Relaxed structures from a DFT study of an O vacancy near the interface of amorphous HfO2 on amorphous SiO2

They can include metastable forms and reference structures, such as a clean host or a free molecule. Learned potentials proposed many of the starting structures, and made any amorphous part.

A reaction's end (H2Hf40O149Si35, charge +2), relaxed in r2SCAN:
226
Lattice="11 0 0 0 11 0 0 0 24.3671" pbc="T T T"
O 6.995 3.683 0.117
Si 7.973 2.377 0.2
Hf 8.042 7.343 0.159
Hf 3.292 10.748 0.182
O 0.797 8.699 0.534
O 1.207 3.243 0.552
O 7.009 1.244 0.934
Hf 4.361 7.615 0.864
O 9.303 2.797 1.079
Hf 10.62 4.599 1.123
O 1.619 0.261 1.241
O 6.273 8.021 1.277
Hf 10.809 10.361 1.314
O 9.048 8.707 1.406
O 8.749 5.799 1.458
Hf 7.261 10.059 1.478
O 3.985 0.871 1.831
O 3.375 9.241 1.857
O 9.03 0.14 1.97
Hf 2.243 2.088 2.033
O 0.691 5.857 2.259
O 3.495 6.699 2.447
O 4.203 3.366 2.485
Hf 5.675 1.938 2.63
O 0.196 1.423 2.943
O 5.82 10.767 2.898
O 7.39 3.006 2.962
O 0.235 9.141 2.972
Hf 9.26 1.873 3.09
Hf 1.665 7.635 3.136
O 9.85 4.114 3.222
Hf 7.939 4.952 3.161
O 7.589 9.184 3.335
O 1.578 3.463 3.391
Hf 9.374 8.314 3.413
Hf 3.723 10.434 3.459
Hf 4.054 5.077 3.618
O 6.023 5.514 3.593
O 2.573 0.995 3.893
Hf 0.439 4.979 4.289
O 8.376 6.676 4.296
O 8.202 0.607 4.373
O 10.966 7.098 4.372
O 2.777 8.722 4.437
O 5.446 1.649 4.594
O 2.246 5.961 4.564
Hf 6.658 10.162 4.828
Hf 1.137 1.953 4.944
O 10.024 2.304 5.17
O 4.659 10.189 5.208
O 3.94 3.878 5.29
O 9.37 9.1 5.336
O 7.672 4.428 5.419
O 6.163 8.208 5.401
O 4.545 6.278 5.557
Hf 6.613 6.266 5.604
O 0.331 0.161 5.765
O 1.321 3.839 5.817
O 10.235 5.275 5.987
Hf 4.13 8.341 6.047
Hf 9.245 0.327 6.071
Hf 9.896 7.284 6.178
Hf 4.53 2.188 6.257
Hf 9.108 3.623 6.525
Hf 2.793 5.15 6.521
O 2.506 1.619 6.56
O 7.338 10.644 6.683
O 8.108 6.795 7.037
O 8.46 1.825 7.194
O 0.481 8.025 7.159
O 2.771 9.712 7.331
Hf 0.803 10.069 7.33
O 3.159 7.018 7.398
O 4.957 0.581 7.514
O 5.998 2.899 7.52
O 5.112 8.739 7.834
O 3.492 3.702 7.914
O 9.802 10.374 7.857
O 0.06 3.026 8.04
O 1.296 5.471 8.036
O 5.902 5.793 8.09
Hf 6.857 0.964 8.195
Hf 1.883 2.275 8.351
O 8.917 4.316 8.424
O 0.936 0.507 8.78
Hf 1.714 7.388 8.775
Hf 4.056 10.286 8.827
Hf 7.883 6.05 8.919
Hf 5.233 4.04 9.094
Hf 10.863 4.622 9.241
O 9.861 6.505 9.294
Hf 5.003 7.399 9.294
O 3.362 1.259 9.427
O 6.151 10.421 9.525
O 3.251 8.452 9.64
O 0.468 8.96 9.585
O 8.486 1.147 9.767
O 7.028 7.645 9.787
Hf 10.157 10.879 9.82
O 6.052 2.169 9.95
O 3.905 5.795 9.869
O 7.002 4.57 10.15
O 1.49 3.526 10.279
O 1.15 6.234 10.5
Hf 7.978 2.879 10.761
O 9.11 9.362 10.771
O 4.131 3.597 10.879
O 9.917 3.552 10.944
Hf 10.44 7.712 10.895
Hf 4.395 1.618 11.046
Hf 7.085 9.386 10.968
O 3.942 10.566 11.213
Hf 2.757 5.079 11.299
O 5.201 8.326 11.276
O 10.827 0.845 11.416
Hf 0.544 2.588 11.819
O 8.989 6.7 11.918
O 6.842 0.057 12.073
Si 4.214 9.28 12.16
O 2.585 1.946 12.28
O 0.438 7.87 12.536
O 7.234 2.529 12.555
O 3.48 5.802 12.973
O 7.301 8.308 13.021
O 2.965 8.637 12.966
Si 6.579 1.181 13.184
O 4.867 1.417 13.213
O 0.887 4.011 13.194
Si 8.439 7.138 13.352
O 5.164 9.701 13.455
H 10.839 1.154 13.705
Si 3.213 1.374 13.666
O 2.524 10.957 13.936
Si 0.137 7.665 14.094
H 10.994 1.711 14.186
O 7.734 5.962 14.206
Si 6.135 8.633 14.176
O 5.353 7.245 14.341
O 9.536 7.884 14.293
Si 2.47 9.382 14.341
O 9.563 4.15 14.36
Si 4.295 5.994 14.36
Si 0.15 4.577 14.54
O 7.155 0.856 14.63
O 0.457 6.162 14.603
O 5.033 4.572 14.654
O 1.031 8.816 14.81
O 2.944 2.324 14.909
Si 8.357 4.847 15.215
O 6.965 9.338 15.378
O 3.44 9.23 15.626
O 3.42 6.31 15.702
Si 7.521 10.827 15.826
O 0.622 3.875 15.904
O 7.185 3.915 15.853
Si 5.569 3.969 16.075
O 9.085 10.997 16.229
O 4.969 2.496 16.434
O 9.151 5.539 16.431
Si 3.409 2.056 16.46
O 3.088 0.524 16.792
O 0.221 1.434 16.879
O 6.718 0.273 17.133
Si 3.312 9.958 17.073
Si 0.833 2.928 17.192
Si 4.117 6.292 17.182
O 4.972 4.901 17.266
O 2.44 2.909 17.419
O 5.252 7.427 17.4
Si 9.894 0.69 17.479
O 4.652 9.881 17.896
Si 8.898 5.789 18.002
O 2.248 9.168 17.989
O 7.545 6.587 18.16
O 9.065 1.862 18.26
O 2.994 6.59 18.302
Si 6.079 10.398 18.315
O 0.124 3.459 18.544
O 10.142 6.642 18.534
Si 6.367 7.548 18.578
O 6.944 9.064 18.618
O 10.222 10.572 18.6
O 8.688 4.402 18.791
Si 9.627 3.142 19.104
Si 2.512 7.963 19.061
O 5.905 0.316 19.601
O 1.143 7.687 19.8
Si 10.609 7.282 19.93
O 5.808 7.093 20.027
Si 9.805 10.226 20.137
O 3.585 8.415 20.205
O 9.774 8.622 20.3
O 8.354 10.823 20.503
O 9.617 2.9 20.712
Si 6.957 0.574 20.779
O 7.133 2.163 20.869
O 10.434 6.165 21.096
Si 4.665 7.566 21.074
O 10.88 10.916 21.137
Si 8.316 2.902 21.678
O 3.887 6.292 21.694
O 6.285 0.019 22.13
O 7.799 4.376 22.081
O 5.403 8.499 22.207
Si 0.406 0.328 22.6
O 0.973 1.863 22.577
O 1.025 7.474 22.607
O 5.173 4.241 22.681
Si 10.657 6.548 22.655
O 2.569 4.113 22.761
Si 3.84 5.155 22.864
O 1.703 10.27 22.922
Si 6.12 9.707 23.023
O 8.521 2.061 23.065
Si 6.645 4.646 23.2
O 9.421 7.413 23.17
Si 1.962 2.792 23.48
Si 1.585 8.66 23.512
O 6.703 6.175 23.643
O 10.789 5.29 23.674
O 10.419 0.015 23.814
O 3.182 8.618 23.811
O 7.5 9.315 23.781
O 3.095 1.78 24.066
O 3.886 5.938 24.271
O 5.248 10.167 24.338

A reaction's end (H2Hf40O149Si35, charge +2), relaxed in r2SCAN:
226
Lattice="11 0 0 0 11 0 0 0 24.3671" pbc="T T T"
O 7.01 3.691 0.129
Si 7.979 2.377 0.219
Hf 8.051 7.352 0.153
Hf 3.297 10.758 0.201
O 0.778 8.712 0.529
O 1.211 3.253 0.56
O 7.011 1.248 0.95
Hf 4.361 7.628 0.875
O 9.312 2.806 1.086
Hf 10.636 4.617 1.153
O 1.632 0.262 1.27
O 6.279 8.02 1.272
Hf 10.818 10.369 1.342
O 9.047 8.715 1.411
O 8.757 5.81 1.456
Hf 7.269 10.067 1.486
O 3.998 0.882 1.841
O 3.385 9.25 1.881
O 9.036 0.15 1.984
Hf 2.251 2.103 2.044
O 0.688 5.887 2.29
O 4.208 3.374 2.493
O 3.493 6.709 2.454
Hf 5.684 1.948 2.652
O 0.211 1.453 2.945
O 5.832 10.781 2.915
O 7.402 3.014 2.966
O 0.239 9.133 2.987
Hf 9.275 1.889 3.097
O 9.855 4.139 3.236
Hf 7.938 4.966 3.154
Hf 1.685 7.647 3.182
O 7.592 9.188 3.339
O 1.586 3.496 3.392
Hf 9.373 8.305 3.423
Hf 3.733 10.453 3.476
Hf 4.056 5.086 3.623
O 6.021 5.522 3.59
O 2.591 1.026 3.905
Hf 0.44 5.003 4.327
O 8.375 6.674 4.29
O 8.217 0.618 4.378
O 10.97 7.112 4.421
O 2.786 8.756 4.476
O 5.465 1.676 4.619
O 2.253 5.989 4.58
Hf 6.68 10.171 4.843
Hf 1.161 1.999 4.955
O 10.037 2.341 5.174
O 4.683 10.219 5.219
O 3.974 3.901 5.303
O 9.36 9.103 5.338
O 7.659 4.434 5.42
O 6.184 8.227 5.424
O 4.546 6.317 5.551
Hf 6.614 6.274 5.611
O 0.341 0.194 5.708
O 1.358 3.878 5.819
O 10.234 5.293 6.044
Hf 9.255 0.346 6.074
Hf 4.169 8.391 6.092
Hf 9.914 7.32 6.221
Hf 4.553 2.211 6.288
Hf 9.09 3.633 6.522
Hf 2.848 5.19 6.536
O 2.527 1.627 6.57
O 7.359 10.65 6.705
O 8.108 6.802 7.028
O 8.447 1.837 7.167
O 0.52 8.098 7.155
Hf 0.873 10.14 7.264
O 2.811 9.721 7.375
O 4.965 0.587 7.529
O 3.264 7.043 7.466
O 6.01 2.895 7.586
O 9.865 10.362 7.815
O 3.513 3.73 7.92
O 5.153 8.813 7.861
O 0.112 3.043 8.012
O 1.331 5.563 7.98
O 5.904 5.784 8.081
Hf 6.854 0.969 8.217
Hf 1.952 2.273 8.391
O 8.882 4.259 8.466
O 0.974 0.502 8.776
Hf 1.747 7.471 8.762
Hf 7.857 6.055 8.912
Hf 4.073 10.372 8.918
Hf 10.906 4.669 9.138
Hf 5.228 4.014 9.181
O 9.853 6.524 9.237
Hf 5.011 7.432 9.264
O 3.428 1.33 9.476
O 0.482 8.965 9.649
O 6.158 10.473 9.609
O 8.526 1.149 9.664
O 3.265 8.501 9.671
O 7.029 7.641 9.783
Hf 10.178 10.8 9.784
O 3.938 5.814 9.883
O 6.081 2.213 10.067
O 1.527 3.586 10.219
O 6.987 4.62 10.178
O 1.148 6.274 10.447
Hf 8.094 2.925 10.563
O 9.121 9.269 10.693
O 9.974 3.692 10.836
Hf 10.447 7.656 10.886
O 4.084 3.642 10.976
Hf 7.108 9.386 11.007
O 3.93 10.615 11.237
O 10.759 0.88 11.334
Hf 4.354 1.682 11.327
Hf 2.757 5.146 11.271
O 5.193 8.348 11.261
Hf 0.482 2.613 11.671
O 8.988 6.631 11.936
Si 4.212 9.31 12.145
O 7.441 10.97 12.145
O 2.435 1.833 12.3
O 8.051 2.526 12.554
O 0.417 7.754 12.582
O 5.562 1.664 12.884
O 3.376 5.89 12.986
O 7.257 8.239 12.994
O 2.975 8.667 12.966
Si 7.107 1.238 13.068
O 0.714 3.991 13.132
Si 8.398 7.105 13.337
O 5.227 9.779 13.363
H 8.898 3.373 13.578
H 0.451 1.659 13.71
Si 1.905 1.312 13.756
O 1.892 10.749 13.966
Si 0.049 7.528 14.118
Si 6.119 8.681 14.137
O 7.689 5.925 14.211
O 9.325 3.949 14.338
Si 4.222 6.073 14.35
O 5.292 7.316 14.35
O 9.468 7.863 14.298
Si 2.338 9.254 14.35
Si 0.031 4.43 14.508
O 7.492 0.931 14.606
O 4.947 4.636 14.609
O 0.179 5.999 14.641
O 2.68 2.136 14.87
O 1.066 8.459 14.941
Si 8.172 4.824 15.275
O 6.976 9.382 15.312
O 3.42 9.317 15.544
O 3.351 6.353 15.704
Si 7.603 10.838 15.781
O 0.4 3.691 15.855
O 7.026 3.875 15.856
Si 5.396 3.936 16.005
O 4.81 2.452 16.263
O 9.138 10.839 16.314
Si 3.271 1.982 16.377
O 9.107 5.384 16.436
O 2.985 0.5 16.881
O 0.229 1.323 16.943
Si 3.305 9.939 17.04
O 6.736 0.298 17.053
Si 0.76 2.847 17.197
O 4.836 4.831 17.234
Si 4.043 6.255 17.185
O 2.368 2.928 17.33
O 5.197 7.369 17.402
Si 9.908 0.575 17.545
O 4.686 9.869 17.791
O 2.278 9.096 17.945
Si 8.844 5.7 18.02
O 7.489 6.511 18.092
Si 6.112 10.386 18.219
O 9.059 1.763 18.288
O 2.943 6.525 18.328
O 0.065 3.423 18.531
Si 6.352 7.527 18.535
O 6.964 9.03 18.493
O 10.077 6.56 18.559
O 10.254 10.489 18.68
O 8.619 4.312 18.798
Si 9.584 3.066 19.119
Si 2.49 7.922 19.055
O 5.938 0.263 19.536
O 1.092 7.687 19.755
Si 10.58 7.228 19.94
O 5.831 7.131 20.014
O 3.564 8.378 20.193
Si 9.792 10.156 20.203
O 9.731 8.55 20.342
O 8.336 10.757 20.535
O 9.602 2.848 20.725
Si 6.938 0.523 20.757
O 7.127 2.112 20.856
O 10.464 6.119 21.117
Si 4.668 7.556 21.066
O 10.857 10.864 21.196
Si 8.293 2.857 21.686
O 3.91 6.266 21.673
O 7.784 4.337 22.067
O 6.226 10.989 22.095
O 5.385 8.48 22.217
Si 0.405 0.335 22.632
O 0.971 1.871 22.578
O 1.035 7.495 22.597
O 5.177 4.229 22.704
Si 10.679 6.55 22.67
O 2.572 4.117 22.767
Si 3.849 5.153 22.868
O 1.71 10.288 22.943
Si 6.105 9.695 23.023
O 8.498 2.033 23.079
Si 6.654 4.638 23.204
O 9.433 7.412 23.163
Si 1.96 2.799 23.488
Si 1.583 8.675 23.521
O 6.731 6.171 23.623
O 10.821 5.311 23.705
O 3.177 8.63 23.83
O 7.498 9.321 23.769
O 10.426 0.048 23.854
O 3.091 1.785 24.075
O 3.896 5.957 24.263
O 5.249 10.163 24.345

A reaction's end (H2Hf40O149Si35, charge +2), relaxed in r2SCAN:
226
Lattice="11 0 0 0 11 0 0 0 24.3671" pbc="T T T"
O 6.999 3.688 0.119
Si 7.978 2.381 0.202
Hf 8.047 7.347 0.159
Hf 3.296 10.753 0.183
O 0.8 8.702 0.531
O 1.211 3.247 0.553
O 7.014 1.248 0.935
Hf 4.366 7.621 0.865
O 9.308 2.802 1.08
Hf 10.625 4.604 1.123
O 1.622 0.265 1.241
O 6.279 8.025 1.279
Hf 10.813 10.363 1.312
O 9.053 8.712 1.407
O 8.755 5.804 1.458
Hf 7.266 10.064 1.479
O 3.99 0.874 1.833
O 3.378 9.244 1.859
O 9.036 0.145 1.97
Hf 2.247 2.092 2.035
O 0.696 5.862 2.26
O 3.501 6.703 2.449
O 4.21 3.37 2.485
Hf 5.681 1.942 2.63
O 0.203 1.431 2.945
O 5.825 10.771 2.899
O 7.396 3.01 2.963
O 0.241 9.145 2.971
Hf 9.267 1.877 3.09
Hf 1.671 7.64 3.138
O 9.856 4.119 3.223
Hf 7.945 4.957 3.162
O 7.595 9.189 3.336
O 1.586 3.469 3.392
Hf 9.38 8.319 3.414
Hf 3.728 10.438 3.46
Hf 4.06 5.081 3.619
O 6.029 5.518 3.594
O 2.579 0.999 3.895
Hf 0.445 4.984 4.289
O 8.382 6.681 4.296
O 8.208 0.612 4.374
O 10.972 7.103 4.374
O 2.783 8.727 4.439
O 5.452 1.653 4.595
O 2.252 5.966 4.566
Hf 6.663 10.167 4.829
Hf 1.142 1.959 4.945
O 10.03 2.309 5.172
O 4.664 10.193 5.209
O 3.946 3.883 5.291
O 9.377 9.105 5.337
O 7.678 4.433 5.42
O 6.17 8.213 5.402
O 4.551 6.283 5.558
Hf 6.619 6.271 5.605
O 0.337 0.166 5.765
O 1.327 3.844 5.818
O 10.241 5.28 5.987
Hf 4.136 8.346 6.048
Hf 9.252 0.332 6.072
Hf 9.902 7.289 6.179
Hf 4.536 2.192 6.258
Hf 9.114 3.628 6.526
Hf 2.8 5.155 6.522
O 2.512 1.623 6.561
O 7.344 10.649 6.684
O 8.114 6.8 7.037
O 8.466 1.83 7.195
O 0.487 8.031 7.16
O 2.778 9.716 7.333
Hf 0.81 10.074 7.33
O 3.165 7.022 7.4
O 4.963 0.585 7.515
O 6.004 2.903 7.521
O 5.118 8.744 7.835
O 3.499 3.707 7.915
O 9.809 10.379 7.858
O 0.066 3.031 8.041
O 1.302 5.476 8.037
O 5.908 5.798 8.09
Hf 6.864 0.968 8.196
Hf 1.889 2.28 8.352
O 8.924 4.321 8.425
O 0.942 0.512 8.781
Hf 1.72 7.393 8.776
Hf 4.062 10.291 8.828
Hf 7.89 6.055 8.92
Hf 5.239 4.045 9.095
Hf 10.87 4.627 9.241
O 9.868 6.511 9.295
Hf 5.01 7.404 9.295
O 3.368 1.264 9.428
O 6.157 10.425 9.526
O 3.258 8.457 9.641
O 0.474 8.965 9.587
O 8.492 1.152 9.769
O 7.034 7.65 9.787
Hf 10.164 10.883 9.821
O 3.912 5.8 9.87
O 6.058 2.174 9.951
O 7.009 4.575 10.151
O 1.496 3.532 10.281
O 1.156 6.239 10.5
Hf 7.984 2.884 10.762
O 9.117 9.367 10.773
O 4.138 3.602 10.88
O 9.923 3.556 10.945
Hf 10.446 7.716 10.896
Hf 4.401 1.623 11.047
Hf 7.091 9.391 10.969
O 3.948 10.571 11.213
Hf 2.764 5.084 11.299
O 5.207 8.331 11.276
O 10.835 0.849 11.417
Hf 0.549 2.593 11.821
O 8.993 6.704 11.918
O 6.848 0.062 12.075
Si 4.22 9.285 12.16
O 2.591 1.951 12.281
O 0.444 7.868 12.537
O 7.239 2.534 12.556
O 3.485 5.807 12.974
O 7.306 8.312 13.021
O 2.97 8.642 12.965
Si 6.584 1.185 13.186
O 4.872 1.421 13.214
O 0.891 4.014 13.198
Si 8.443 7.142 13.352
O 5.168 9.705 13.456
H 10.847 1.153 13.709
Si 3.218 1.379 13.667
O 2.528 10.961 13.937
Si 0.142 7.667 14.096
H 10.994 1.713 14.188
O 7.738 5.965 14.205
Si 6.14 8.637 14.177
O 5.357 7.249 14.342
O 9.541 7.887 14.293
Si 2.474 9.386 14.34
O 9.567 4.154 14.362
Si 4.299 5.998 14.361
Si 0.154 4.579 14.544
O 7.16 0.861 14.631
O 0.461 6.165 14.608
O 5.037 4.576 14.655
O 1.035 8.819 14.809
O 2.949 2.329 14.909
Si 8.361 4.852 15.216
O 6.97 9.342 15.379
O 3.444 9.233 15.625
O 3.423 6.314 15.702
Si 7.526 10.831 15.827
O 0.624 3.877 15.907
O 7.189 3.92 15.854
Si 5.573 3.974 16.076
O 9.09 0.001 16.23
O 4.974 2.499 16.434
O 9.153 5.546 16.432
Si 3.413 2.06 16.46
O 3.093 0.528 16.791
O 0.228 1.435 16.883
O 6.723 0.277 17.135
Si 3.317 9.961 17.073
Si 0.838 2.93 17.195
Si 4.119 6.296 17.183
O 4.973 4.904 17.267
O 2.446 2.913 17.42
O 5.255 7.43 17.401
Si 9.898 0.692 17.481
O 4.657 9.885 17.895
Si 8.9 5.792 18.003
O 2.252 9.172 17.988
O 7.545 6.586 18.163
O 9.07 1.865 18.261
O 2.996 6.595 18.303
Si 6.084 10.401 18.316
O 0.13 3.46 18.548
O 10.143 6.648 18.535
Si 6.369 7.55 18.579
O 6.948 9.066 18.619
O 10.223 10.573 18.601
O 8.694 4.404 18.791
Si 9.633 3.144 19.106
Si 2.515 7.968 19.062
O 5.91 0.318 19.603
O 1.144 7.694 19.799
Si 10.611 7.286 19.931
O 5.809 7.097 20.028
Si 9.808 10.229 20.139
O 3.586 8.419 20.206
O 9.775 8.626 20.305
O 8.357 10.828 20.507
O 9.62 2.903 20.713
Si 6.96 0.578 20.781
O 7.136 2.167 20.87
O 10.438 6.168 21.096
Si 4.667 7.571 21.076
O 10.885 10.921 21.136
Si 8.319 2.906 21.679
O 3.889 6.297 21.696
O 6.287 0.024 22.132
O 7.803 4.38 22.082
O 5.407 8.504 22.208
Si 0.411 0.333 22.599
O 0.978 1.868 22.577
O 1.031 7.478 22.605
O 5.178 4.246 22.683
Si 10.662 6.552 22.655
O 2.573 4.118 22.763
Si 3.844 5.16 22.865
O 1.708 10.275 22.922
Si 6.123 9.711 23.024
O 8.524 2.064 23.066
Si 6.649 4.65 23.201
O 9.427 7.417 23.171
Si 1.967 2.796 23.481
Si 1.59 8.664 23.51
O 6.708 6.179 23.644
O 10.795 5.295 23.675
O 10.424 0.019 23.813
O 3.186 8.623 23.811
O 7.505 9.319 23.782
O 3.099 1.784 24.066
O 3.89 5.943 24.273
O 5.252 10.17 24.341

A reaction's end (H2Hf40O149Si35, charge +2), relaxed in HSE06:
226
Lattice="11 0 0 0 11 0 0 0 24.3671" pbc="T T T"
O 6.928 3.686 0.112
Hf 7.989 7.361 0.126
Si 7.912 2.389 0.198
Hf 3.227 10.775 0.205
O 0.694 8.7 0.452
O 1.118 3.266 0.558
Hf 4.301 7.645 0.862
O 6.973 1.264 0.968
O 9.25 2.83 1.046
Hf 10.575 4.665 1.127
O 6.217 8.05 1.242
Hf 10.75 10.324 1.249
O 1.544 0.264 1.266
O 8.705 5.836 1.448
O 8.992 8.725 1.396
Hf 7.236 10.09 1.487
O 3.937 0.903 1.839
O 3.334 9.273 1.871
O 9.029 0.17 1.962
Hf 2.183 2.114 2.036
O 0.655 5.908 2.276
O 4.211 3.408 2.494
O 3.465 6.737 2.463
Hf 5.652 1.975 2.641
O 0.208 9.134 2.929
O 5.791 10.803 2.907
O 0.201 1.567 2.969
O 7.375 3.038 2.964
Hf 9.253 1.922 3.066
O 9.829 4.164 3.203
Hf 7.902 4.993 3.16
Hf 1.662 7.67 3.184
O 7.57 9.232 3.337
O 1.619 3.546 3.395
Hf 9.348 8.34 3.42
Hf 3.696 10.48 3.468
Hf 4.035 5.108 3.625
O 6 5.557 3.596
O 2.56 1.052 3.902
Hf 0.427 5.028 4.293
O 8.357 6.71 4.283
O 8.213 0.653 4.368
O 10.959 7.143 4.399
O 2.751 8.795 4.473
O 5.453 1.687 4.613
O 2.233 6.017 4.588
Hf 6.654 10.219 4.837
Hf 1.139 2.05 4.942
O 10.008 2.396 5.184
O 4.655 10.243 5.206
O 3.958 3.926 5.315
O 9.364 9.126 5.331
O 7.627 4.476 5.405
O 6.168 8.268 5.423
O 4.531 6.347 5.54
Hf 6.603 6.319 5.63
O 0.309 0.252 5.668
O 1.327 3.905 5.823
O 10.216 5.317 5.982
Hf 9.234 0.415 6.075
Hf 4.151 8.419 6.078
Hf 9.916 7.345 6.2
Hf 4.553 2.233 6.277
Hf 9.057 3.699 6.501
Hf 2.83 5.212 6.534
O 2.518 1.644 6.575
O 7.354 10.717 6.69
O 8.137 6.827 7.029
O 0.506 8.156 7.135
O 8.461 1.895 7.203
Hf 0.876 10.189 7.197
O 2.791 9.691 7.392
O 4.954 0.635 7.549
O 3.311 7.046 7.486
O 6.015 2.921 7.563
O 5.151 8.877 7.821
O 9.893 10.424 7.816
O 3.507 3.758 7.941
O 1.316 5.632 7.952
O 5.97 5.819 8.04
Hf 6.854 1.005 8.237
O 0.208 3.073 8.174
Hf 2.001 2.268 8.403
O 8.996 4.356 8.43
O 1.026 0.488 8.73
Hf 1.766 7.562 8.714
Hf 7.919 6.087 8.928
Hf 4.085 10.395 8.931
Hf 5.278 4.048 9.162
Hf 10.968 4.735 9.199
Hf 5.057 7.48 9.203
O 9.918 6.598 9.251
O 3.427 1.345 9.523
O 6.173 10.489 9.59
O 8.546 1.146 9.696
O 7.054 7.698 9.71
O 3.306 8.528 9.664
O 0.516 9.014 9.684
Hf 10.245 10.849 9.769
O 4.079 5.844 9.878
O 6.085 2.236 10.058
O 7.035 4.628 10.131
O 1.254 6.365 10.382
O 1.512 3.736 10.457
Hf 8.092 2.908 10.618
O 9.203 9.337 10.744
O 4.124 3.69 10.945
O 9.957 3.787 10.934
Hf 10.499 7.676 10.903
Hf 7.157 9.384 10.972
O 10.923 1.061 11.23
Hf 2.85 5.234 11.223
O 5.221 8.386 11.225
O 3.958 10.652 11.25
Hf 4.333 1.731 11.355
O 8.914 6.664 11.747
Hf 0.406 2.759 11.854
Si 4.223 9.318 12.12
O 7.347 10.877 12.204
O 2.453 2.037 12.398
O 7.957 2.405 12.478
O 0.429 7.322 12.616
O 2.916 8.672 12.847
O 5.502 1.618 12.92
O 7.23 8.156 12.935
Si 7.049 1.186 13.085
O 3.289 5.73 13.126
Si 8.354 6.981 13.202
O 5.173 9.694 13.411
O 0.929 4.13 13.624
H 1.81 4.559 13.664
Si 1.97 1.407 13.816
H 0.481 1.694 13.775
O 2.087 10.844 13.884
O 7.702 5.731 13.995
Si 6.136 8.607 14.104
Si 0.028 7.468 14.152
O 9.428 7.699 14.188
Si 2.299 9.291 14.23
O 5.312 7.23 14.317
Si 4.266 5.981 14.421
O 7.451 0.881 14.616
O 4.989 4.547 14.643
O 9.574 4.086 14.686
O 0.886 8.702 14.715
O 2.652 2.185 15.015
Si 0.07 4.586 15.023
O 0.345 6.156 15.054
Si 8.222 4.832 15.244
O 7.04 9.31 15.245
O 3.31 9.148 15.466
Si 7.666 10.761 15.74
O 7.111 3.819 15.826
O 3.49 6.275 15.822
Si 5.498 3.818 16.008
O 4.92 2.321 16.224
O 9.225 10.829 16.213
O 0.599 3.887 16.338
Si 3.389 1.876 16.438
O 8.73 5.793 16.433
O 3.15 0.352 16.807
O 0.318 1.308 16.915
Si 3.373 9.78 16.952
O 6.857 0.13 17.076
O 4.882 4.627 17.275
Si 4.221 6.113 17.278
Si 0.942 2.733 17.433
Si 9.985 0.53 17.473
O 2.551 2.708 17.537
O 5.513 7.061 17.479
O 4.823 9.582 17.55
O 2.362 9.03 17.945
Si 8.912 5.72 18.039
Si 6.16 10.182 18.16
O 9.144 1.673 18.275
O 3.157 6.509 18.417
O 8.948 4.193 18.492
O 10.218 6.546 18.465
O 7.037 8.881 18.557
O 10.307 10.418 18.594
Si 6.47 7.375 18.749
O 7.671 6.351 18.788
O 0.29 3.081 18.857
Si 9.694 2.942 19.134
Si 2.573 7.887 19.081
O 5.872 0.077 19.453
O 1.173 7.59 19.737
Si 10.641 7.199 19.88
Si 9.805 10.133 20.113
O 5.758 7.133 20.165
O 3.55 8.435 20.263
O 9.813 8.533 20.279
O 8.324 10.702 20.411
Si 6.895 0.409 20.646
O 9.465 2.838 20.725
O 7.03 2.003 20.769
O 10.436 6.116 21.072
O 10.82 10.895 21.124
Si 4.585 7.569 21.167
Si 8.134 2.798 21.636
O 3.779 6.287 21.72
O 7.604 4.271 21.999
O 6.207 10.883 21.995
O 5.3 8.431 22.359
O 0.962 7.53 22.536
Si 0.354 0.344 22.571
O 0.913 1.88 22.556
Si 10.612 6.576 22.62
O 5.061 4.24 22.727
O 2.473 4.132 22.785
Si 3.742 5.164 22.897
O 1.657 10.304 22.902
O 8.358 2.011 23.048
Si 6.05 9.7 23.039
O 9.348 7.415 23.109
Si 6.554 4.622 23.188
Si 1.868 2.809 23.493
Si 1.523 8.694 23.464
O 6.691 6.147 23.616
O 10.765 5.363 23.685
O 10.365 0.042 23.778
O 3.101 8.655 23.834
O 7.444 9.348 23.788
O 2.994 1.81 24.106
O 3.812 5.966 24.289
O 5.188 10.249 24.314
